Relaxed structures: Ti(0001) on LiYF4(101) (scheelite structure)

The metal film is strained to fit the substrate, and the learned potential PET-MAD placed it. DFT then relaxed the substrate's upper half and the film's two nearest planes, with the rest of the film rigid.

The substrate's slab alone (32 F, 8 Li and 8 Y atoms), relaxed in r2SCAN+rVV10:
48
Lattice="2.0398 4.712 0 -10.8848 4.712 0 0 0 28.464" pbc="T T F"
F -5.364 3.417 5.5
F 1.098 3.417 5.5
Li -3.86 4.173 6.134
Li -8.283 8.885 6.134
F -7.322 5.033 6.428
F -0.86 5.033 6.428
F -2.581 2.977 6.702
F -7.004 7.689 6.702
Y -6.797 3.004 7.017
Y -0.335 3.004 7.017
F -9.95 5.803 6.956
F -3.488 5.803 6.956
F -4.878 3.411 8.118
Y -8.002 6.232 8.127
Y -1.54 6.232 8.127
F -9.301 8.123 8.118
F -1.309 1.492 8.408
F -5.731 6.204 8.408
F -7.466 4.167 8.845
F -1.004 4.167 8.845
Li -0.343 0.148 9.305
Li -4.766 4.861 9.305
F -9.607 5.721 9.685
F -3.144 5.721 9.685
F -3.149 2.545 10.103
F -7.577 7.273 10.099
Li -1.506 3.364 10.456
Li -5.93 8.079 10.457
F -5.288 4.092 10.921
F 1.164 4.094 10.921
F -0.561 2.047 11.371
F -4.987 6.758 11.371
F -7.871 4.854 11.626
F -1.429 4.832 11.658
Y -9.169 6.74 11.653
Y -2.714 6.74 11.654
F -2.806 2.444 12.825
Y -5.967 5.242 12.754
Y 0.498 5.248 12.751
F -7.225 7.159 12.834
F -10.177 5.281 13.07
F -3.717 5.28 13.068
F 1.039 3.225 13.348
F -5.432 3.23 13.352
Li -2.42 4.088 13.609
Li -8.93 4.07 13.677
F -7.411 4.817 14.259
F -0.935 4.82 14.27

The strained film alone (32 Ti atoms), relaxed in r2SCAN+rVV10:
32
Lattice="2.0398 4.712 0 -10.8848 4.712 0 0 0 28.464" pbc="T T F"
Ti -4.824 2.835 16.016
Ti 0.308 3.424 15.995
Ti -7.52 4.027 16.019
Ti -2.071 1.671 16.108
Ti -2.436 4.613 16.09
Ti -10.241 5.201 16.107
Ti -5.137 5.791 16.09
Ti -7.868 6.964 16.082
Ti -0.355 1.917 18.213
Ti -3.147 3.042 18.212
Ti -5.824 4.203 18.197
Ti -0.694 4.768 18.203
Ti -8.511 5.37 18.212
Ti -3.422 6.013 18.214
Ti -6.168 7.196 18.206
Ti -8.934 8.336 18.199
Ti -2.078 1.671 20.591
Ti -4.8 2.849 20.591
Ti 0.302 3.438 20.591
Ti -7.521 4.027 20.591
Ti -2.419 4.616 20.591
Ti -10.242 5.205 20.591
Ti -5.14 5.794 20.591
Ti -7.862 6.972 20.591
Ti -0.378 1.868 22.904
Ti -3.099 3.046 22.904
Ti -5.82 4.224 22.904
Ti -0.719 4.813 22.904
Ti -8.541 5.402 22.904
Ti -3.44 5.991 22.904
Ti -6.161 7.169 22.904
Ti -8.882 8.347 22.904

The substrate's slab alone (32 F, 8 Li and 8 Y atoms), relaxed in r2SCAN+rVV10:
48
Lattice="2.0398 4.712 0 -10.8848 4.712 0 0 0 28.464" pbc="T T F"
F -5.364 3.417 5.5
F 1.098 3.417 5.5
Li -3.86 4.173 6.134
Li -8.283 8.885 6.134
F -7.322 5.033 6.428
F -0.86 5.033 6.428
F -2.581 2.977 6.702
F -7.004 7.689 6.702
Y -6.797 3.004 7.017
Y -0.335 3.004 7.017
F -9.95 5.803 6.956
F -3.488 5.803 6.956
F -4.878 3.411 8.118
Y -8.002 6.232 8.127
Y -1.54 6.232 8.127
F -9.301 8.123 8.118
F -1.309 1.492 8.408
F -5.731 6.204 8.408
F -7.466 4.167 8.845
F -1.004 4.167 8.845
Li -0.343 0.148 9.305
Li -4.766 4.861 9.305
F -9.607 5.721 9.685
F -3.144 5.721 9.685
F -3.16 2.569 10.095
F -7.582 7.281 10.095
Li -1.521 3.389 10.461
Li -5.944 8.101 10.461
F -5.298 4.117 10.921
F 1.165 4.117 10.921
F -0.57 2.071 11.363
F -4.992 6.783 11.363
F -7.889 4.866 11.645
F -1.427 4.866 11.645
Y -9.182 6.764 11.648
Y -2.72 6.764 11.648
F -2.813 2.478 12.818
Y -5.972 5.274 12.751
Y 0.49 5.274 12.751
F -7.235 7.19 12.818
F -10.186 5.306 13.068
F -3.724 5.306 13.068
F -5.445 3.25 13.345
F 1.017 3.25 13.345
Li -8.909 4.109 13.632
Li -2.447 4.109 13.632
F -7.407 4.864 14.266
F -0.945 4.864 14.266

The strained film alone (32 Ti atoms), relaxed in r2SCAN+rVV10:
32
Lattice="2.0398 4.712 0 -10.8848 4.712 0 0 0 28.464" pbc="T T F"
Ti -1.588 1.852 16.532
Ti -4.309 3.03 16.532
Ti 0.793 3.619 16.532
Ti -7.03 4.208 16.532
Ti -1.929 4.797 16.532
Ti -9.752 5.386 16.532
Ti -4.65 5.975 16.532
Ti -7.371 7.153 16.532
Ti 0.114 2.056 18.668
Ti -2.607 3.234 18.668
Ti -5.329 4.412 18.668
Ti -0.227 5.001 18.668
Ti -8.05 5.59 18.668
Ti -2.948 6.179 18.668
Ti -5.669 7.357 18.668
Ti -8.39 8.535 18.668
Ti -1.586 1.863 21.056
Ti -4.307 3.041 21.056
Ti 0.795 3.63 21.056
Ti -7.028 4.219 21.056
Ti -1.926 4.808 21.056
Ti -9.749 5.397 21.056
Ti -4.647 5.986 21.056
Ti -7.369 7.164 21.056
Ti 0.115 2.059 23.369
Ti -2.606 3.237 23.369
Ti -5.327 4.415 23.369
Ti -0.226 5.004 23.369
Ti -8.049 5.593 23.369
Ti -2.947 6.182 23.369
Ti -5.668 7.36 23.369
Ti -8.389 8.538 23.369
